Relaxed surfaces of InBi (F-43m)

Miller indices refer to the conventional cell with roughly a = 6.7 Å. A slab's termination, or an adsorbate's site, needn't be the most stable one. Unless it was free, the lattice is the bulk crystal's, which may come from another functional.

A (211) slab (22 Bi and 22 In atoms), relaxed in r2SCAN+rVV10 with the first 12 atoms held:
44
Lattice="9.4956 0 0 0 11.6297 0 0 0 28.1657" pbc="T T F"
Bi 0 4.846 12.712
Bi 4.748 4.846 12.712
In 0 7.753 12.712
In 4.748 7.753 12.712
Bi 2.374 0.969 14.083
Bi 7.122 0.969 14.083
In 2.374 3.877 14.083
In 7.122 3.877 14.083
In 0 0 15.453
In 4.748 0 15.453
Bi 0 8.722 15.453
Bi 4.748 8.722 15.453
Bi 0.004 8.491 6.876
Bi 4.744 8.491 6.876
Bi 2.374 4.734 8.173
Bi 7.122 4.736 8.205
In -0.001 10.816 8.355
In 4.749 10.816 8.355
In 2.374 7.635 8.5
In 7.122 7.64 8.492
In 0.014 4.392 9.816
In 4.734 4.392 9.816
Bi 4.752 1.275 10.231
Bi 9.491 1.275 10.231
Bi 2.374 8.647 11.267
Bi 7.122 8.637 11.264
In 7.122 11.539 11.382
In 2.374 11.553 11.381
Bi 7.122 4.837 16.752
In 2.374 7.694 16.808
In 7.122 7.757 16.829
Bi 2.374 4.781 16.906
Bi 0.317 0.928 18.237
Bi 4.43 0.928 18.237
In 4.845 3.849 18.251
In 9.399 3.849 18.251
In 7.122 0.107 18.722
Bi 2.374 8.702 19.575
Bi 7.122 8.898 19.552
In 4.811 7.205 20.142
In 9.432 7.205 20.142
In 2.374 0.141 20.544
Bi 5.59 4.594 21.018
Bi 8.653 4.594 21.018
